Relaxed structures: P63/mmc Nb2GaC(0001) on Fm-3m SrCl2(111)

7 cells of Nb2GaC(0001) on 3 of SrCl2(111), with [1-540] along [1-21]; the film is strained by +3.1% and +3.1% in the plane and −3.1% along its normal. The learned potential PET-MAD placed the film on the substrate, for up to three pairs of terminations. DFT then relaxed up to 6 Å on each side of the interface, with the rest of the substrate held and the rest of the film rigid, and the same atoms of each slab alone.

The interface (14 C, 30 Cl, 14 Ga, 28 Nb and 15 Sr atoms), relaxed in r2SCAN+rVV10:
101
Lattice="0 8.5269 0 -7.3845 -4.2634 0 0 0 44.8" pbc="T T F"
Cl -4.921 -2.839 6.723
Cl -7.383 1.424 6.723
Cl -2.46 1.424 6.723
Sr -4.925 2.84 7.825
Sr -0.002 2.84 7.825
Sr -2.464 7.103 7.825
Cl -4.922 0.001 8.825
Cl 0.001 0.001 8.825
Cl -2.461 4.264 8.825
Cl -2.463 -1.422 10.823
Cl -4.925 2.842 10.823
Cl -0.002 2.842 10.823
Sr -4.923 0 11.822
Sr 0 0 11.822
Sr -2.462 4.263 11.822
Cl -4.923 -2.842 12.827
Cl -2.462 1.421 12.827
Cl 0 5.685 12.827
Cl -4.923 0 14.837
Cl 0 0 14.837
Cl -2.462 4.263 14.837
Sr -4.923 -2.842 15.842
Sr -2.462 1.421 15.842
Sr 0 5.685 15.842
Cl -2.462 -1.421 16.847
Cl -4.923 2.842 16.847
Cl 0 2.842 16.847
Cl -4.923 -2.842 18.857
Cl -2.462 1.421 18.857
Cl 0 5.685 18.857
Sr -2.462 -1.421 19.862
Sr -4.923 2.842 19.862
Sr 0 2.842 19.862
Cl -4.982 0.012 20.85
Cl -7.365 4.209 20.845
Cl -2.422 4.31 20.85
Cl -2.571 -1.285 22.886
Cl -0.061 2.688 22.887
Cl -4.751 2.875 22.881
Sr -7.332 4.192 23.844
Sr -5.013 0.004 23.86
Sr -2.422 4.351 23.857
Cl -7.382 1.429 24.348
Cl -4.922 -2.841 25.11
Cl -2.462 1.404 25.291
Nb -7.379 1.429 27.03
Nb -6.289 -1.628 27.156
Nb -1.06 0.201 27.201
Nb -4.225 0.813 27.205
Nb -2.117 3.25 27.212
Nb -5.279 3.894 27.152
Nb -3.187 6.263 27.163
C -2.827 -0.43 28.301
C -5.999 0.205 28.274
C -0.691 2.015 28.294
C -3.88 2.643 28.302
C -7.039 3.209 28.266
C -1.74 5.077 28.273
C -4.924 5.676 28.315
Nb -6.682 -3.489 29.48
Nb -4.588 -1.038 29.491
Nb -2.472 1.392 29.517
Nb -5.647 2.007 29.465
Nb -0.348 3.848 29.459
Nb -3.51 4.445 29.494
Nb -1.401 6.866 29.465
Ga -6.333 -1.632 31.594
Ga -1.059 0.195 31.594
Ga -4.223 0.804 31.594
Ga -2.114 3.24 31.594
Ga -5.278 3.849 31.594
Ga -0.004 5.677 31.594
Ga -3.168 6.286 31.594
Nb -6.687 -3.458 33.695
Nb -4.577 -1.022 33.695
Nb -2.468 1.414 33.695
Nb -5.632 2.023 33.695
Nb -0.358 3.85 33.695
Nb -3.523 4.459 33.695
Nb -1.413 6.896 33.695
C -2.82 -0.413 34.872
C -5.985 0.196 34.872
C -0.71 2.023 34.872
C -3.875 2.632 34.872
C -7.04 3.241 34.872
C -1.765 5.068 34.872
C -4.93 5.677 34.872
Nb -6.335 -1.631 36.054
Nb -1.061 0.196 36.054
Nb -4.225 0.805 36.054
Nb -2.115 3.241 36.054
Nb -5.28 3.85 36.054
Nb -0.006 5.678 36.054
Nb -3.17 6.287 36.054
Ga -6.68 -3.463 38.121
Ga -4.57 -1.026 38.121
Ga -2.46 1.41 38.121
Ga -5.625 2.019 38.121
Ga -0.35 3.846 38.121
Ga -3.515 4.455 38.121
Ga -1.405 6.891 38.121

The strained slab of P63/mmc Nb2GaC(0001) alone (14 C, 14 Ga and 28 Nb atoms), relaxed in r2SCAN+rVV10:
56
Lattice="0 8.5269 0 -7.3845 -4.2634 0 0 0 24" pbc="T T F"
Nb -6.321 -1.62 6.526
Nb -1.047 0.207 6.526
Nb -4.211 0.817 6.526
Nb -7.376 1.426 6.526
Nb -2.102 3.253 6.526
Nb -5.266 3.862 6.526
Nb -3.156 6.298 6.526
C -2.812 -0.41 7.618
C -5.977 0.199 7.618
C -0.703 2.026 7.618
C -3.867 2.635 7.618
C -7.032 3.244 7.618
C -1.757 5.071 7.618
C -4.922 5.68 7.618
Nb -6.686 -3.464 8.821
Nb -4.576 -1.028 8.821
Nb -2.466 1.408 8.821
Nb -5.631 2.017 8.821
Nb -0.356 3.844 8.821
Nb -3.521 4.454 8.821
Nb -1.411 6.89 8.821
Ga -6.333 -1.627 10.936
Ga -1.058 0.2 10.936
Ga -4.223 0.809 10.936
Ga -2.113 3.245 10.936
Ga -5.278 3.854 10.936
Ga -0.003 5.681 10.936
Ga -3.168 6.29 10.936
Nb -6.687 -3.454 13.037
Nb -4.577 -1.017 13.037
Nb -2.467 1.419 13.037
Nb -5.632 2.028 13.037
Nb -0.357 3.855 13.037
Nb -3.522 4.464 13.037
Nb -1.412 6.9 13.037
C -4.929 -2.845 14.214
C -2.819 -0.409 14.214
C -5.984 0.2 14.214
C -0.71 2.027 14.214
C -3.874 2.637 14.214
C -7.039 3.245 14.214
C -1.764 5.073 14.214
Nb -6.335 -1.626 15.396
Nb -1.06 0.201 15.396
Nb -4.225 0.81 15.396
Nb -2.115 3.246 15.396
Nb -5.28 3.855 15.396
Nb -0.005 5.682 15.396
Nb -3.17 6.291 15.396
Ga -6.679 -3.458 17.463
Ga -4.569 -1.022 17.463
Ga -2.46 1.415 17.463
Ga -5.625 2.024 17.463
Ga -0.35 3.851 17.463
Ga -3.515 4.46 17.463
Ga -1.405 6.896 17.463

The interface (14 C, 30 Cl, 14 Ga, 28 Nb and 15 Sr atoms), relaxed in r2SCAN+rVV10:
101
Lattice="0 8.5269 0 -7.3845 -4.2634 0 0 0 44.8" pbc="T T F"
Cl -4.921 -2.839 6.62
Cl -7.383 1.424 6.62
Cl -2.46 1.424 6.62
Sr -4.925 2.84 7.722
Sr -0.002 2.84 7.722
Sr -2.464 7.103 7.722
Cl -4.922 0.001 8.722
Cl 0.001 0.001 8.722
Cl -2.461 4.264 8.722
Cl -2.463 -1.422 10.719
Cl -4.925 2.842 10.719
Cl -0.002 2.842 10.719
Sr -4.923 0 11.719
Sr 0 0 11.719
Sr -2.462 4.263 11.719
Cl -4.923 -2.842 12.724
Cl -2.462 1.421 12.724
Cl 0 5.685 12.724
Cl -4.923 0 14.734
Cl 0 0 14.734
Cl -2.462 4.263 14.734
Sr -4.923 -2.842 15.739
Sr -2.462 1.421 15.739
Sr 0 5.685 15.739
Cl -2.462 -1.421 16.744
Cl -4.923 2.842 16.744
Cl 0 2.842 16.744
Cl -4.923 -2.842 18.753
Cl -2.462 1.421 18.753
Cl 0 5.685 18.753
Sr -2.462 -1.421 19.758
Sr -4.923 2.842 19.758
Sr 0 2.842 19.758
Cl -4.923 -0.011 20.743
Cl -2.453 4.259 20.727
Cl -7.38 -4.254 20.77
Cl -7.276 -1.439 22.786
Cl -2.465 -1.341 22.761
Cl -4.968 2.755 22.762
Sr -2.381 4.248 23.606
Sr -7.367 -4.25 23.837
Sr -4.894 -0.027 23.879
Cl -4.702 5.472 24.749
Cl -2.426 1.618 24.817
Cl -0.183 5.713 24.828
Ga -3.14 -0.846 27.198
Ga -0.125 -0.03 27.215
Ga -5.236 0.52 27.162
Ga -6.726 -1.492 27.253
Ga -2.044 2.524 27.267
Ga -4.893 4.94 27.254
Ga -1.169 5.318 27.258
Nb -4.817 -1.909 29.339
Nb -2.733 4.151 29.31
Nb -1.597 7.173 29.315
Nb -6.91 0.449 29.376
Nb -3.714 1.094 29.351
Nb -0.6 1.69 29.438
Nb -5.871 3.516 29.37
C -6.188 -3.182 30.541
C -1.989 0.463 30.546
C -7.258 2.309 30.53
C -4.077 2.938 30.517
C -0.954 3.557 30.544
C -3.027 5.972 30.51
C -5.139 -0.112 30.561
Nb -6.54 -1.338 31.732
Nb -3.369 -0.728 31.711
Nb -0.226 -0.121 31.733
Nb -5.48 1.717 31.713
Nb -2.339 2.346 31.729
Nb -4.43 4.771 31.705
Nb -1.277 5.373 31.718
Ga -4.797 -1.951 33.818
Ga -6.907 0.486 33.818
Ga -3.742 1.095 33.818
Ga -0.577 1.704 33.818
Ga -5.852 3.531 33.818
Ga -2.687 4.14 33.818
Ga -1.632 7.185 33.818
Nb -6.558 -1.343 35.941
Nb -3.393 -0.734 35.941
Nb -0.228 -0.125 35.941
Nb -5.503 1.702 35.941
Nb -2.338 2.311 35.941
Nb -4.448 4.747 35.941
Nb -1.283 5.356 35.941
C -6.205 -3.17 37.078
C -5.15 -0.125 37.078
C -1.985 0.484 37.078
C -7.26 2.311 37.078
C -4.095 2.921 37.078
C -0.931 3.529 37.078
C -3.04 5.966 37.078
Nb -4.798 -1.952 38.215
Nb -6.908 0.484 38.215
Nb -3.743 1.093 38.215
Nb -0.579 1.702 38.215
Nb -5.853 3.529 38.215
Nb -2.688 4.138 38.215
Nb -1.633 7.184 38.215

The strained slab of P63/mmc Nb2GaC(0001) alone (14 C, 14 Ga and 28 Nb atoms), relaxed in r2SCAN+rVV10:
56
Lattice="0 8.5269 0 -7.3845 -4.2634 0 0 0 24" pbc="T T F"
Ga -6.477 -1.298 6.499
Ga -3.313 -0.689 6.499
Ga -0.148 -0.08 6.499
Ga -5.422 1.747 6.499
Ga -2.258 2.356 6.499
Ga -4.367 4.792 6.499
Ga -1.203 5.401 6.499
Nb -4.786 -1.975 8.61
Nb -6.896 0.461 8.61
Nb -3.731 1.07 8.61
Nb -0.566 1.679 8.61
Nb -5.84 3.507 8.61
Nb -2.676 4.116 8.61
Nb -1.621 7.161 8.61
C -6.178 -3.177 9.796
C -5.123 -0.132 9.796
C -1.958 0.477 9.796
C -7.233 2.304 9.796
C -4.068 2.913 9.796
C -0.903 3.522 9.796
C -3.013 5.959 9.796
Nb -6.522 -1.335 10.978
Nb -3.357 -0.726 10.978
Nb -5.467 1.71 10.978
Nb -2.302 2.319 10.978
Nb -4.412 4.755 10.978
Nb -1.247 5.364 10.978
Nb -0.192 8.409 10.978
Ga -4.773 -1.962 13.068
Ga -6.882 0.475 13.068
Ga -3.718 1.084 13.068
Ga -0.553 1.693 13.068
Ga -5.827 3.52 13.068
Ga -2.663 4.129 13.068
Ga -1.608 7.174 13.068
Nb -6.533 -1.354 15.19
Nb -3.369 -0.745 15.19
Nb -5.478 1.691 15.19
Nb -2.314 2.3 15.19
Nb -4.423 4.736 15.19
Nb -1.259 5.345 15.19
Nb -0.204 8.39 15.19
C -6.181 -3.181 16.328
C -5.126 -0.136 16.328
C -1.961 0.473 16.328
C -7.236 2.3 16.328
C -4.071 2.909 16.328
C -0.906 3.518 16.328
C -3.016 5.955 16.328
Nb -4.774 -1.964 17.465
Nb -6.883 0.473 17.465
Nb -3.719 1.082 17.465
Nb -0.554 1.691 17.465
Nb -5.829 3.518 17.465
Nb -2.664 4.127 17.465
Nb -1.609 7.172 17.465
